Relaxed structures from a DFT study of a free-standing (110) film of 3 cation layers cut from α-PbO2-type (Pbcn) TiO2; indexed on a 4.5 × 5.5 × 4.9 Å cell, bare

They can include metastable forms, forms that only their symmetry keeps from distorting, and reference structures, such as a clean host or a free molecule. Many lattices were held, and may come from another functional. Learned potentials proposed many of the starting structures, and made any amorphous part.

A film (24 O and 12 Ti atoms), relaxed in r2SCAN+rVV10:
36
Lattice="4.885 0 0 0 7.1264 0 0 0 23.2" pbc="T T F"
O 0.284 0.004 6.978
O 2.155 3.567 6.978
O 4.49 2.609 7.614
O 2.834 6.172 7.614
Ti 3.795 0.824 7.795
Ti 3.53 4.387 7.795
O 2.025 1.33 8.452
Ti 1.233 3.012 8.493
O 0.414 4.893 8.452
Ti 1.206 6.575 8.493
O 4.501 0.368 9.381
O 2.823 3.931 9.381
O 0.39 2.908 10.378
O 2.048 6.471 10.378
Ti 3.599 0.208 11.16
O 2.832 1.9 11.195
Ti 3.725 3.771 11.16
O 4.492 5.463 11.195
O 0.389 0.658 12.005
Ti 1.157 2.35 12.04
O 2.05 4.221 12.005
Ti 1.282 5.913 12.04
O 4.491 3.213 12.822
O 2.833 6.776 12.822
O 2.058 2.19 13.819
O 0.381 5.753 13.819
O 4.467 1.228 14.748
Ti 3.648 3.11 14.707
O 2.857 4.791 14.748
Ti 3.676 6.673 14.707
Ti 1.352 1.734 15.405
Ti 1.087 5.297 15.405
O 0.392 3.512 15.586
O 2.047 7.076 15.586
O 2.727 2.555 16.222
O 4.597 6.118 16.222
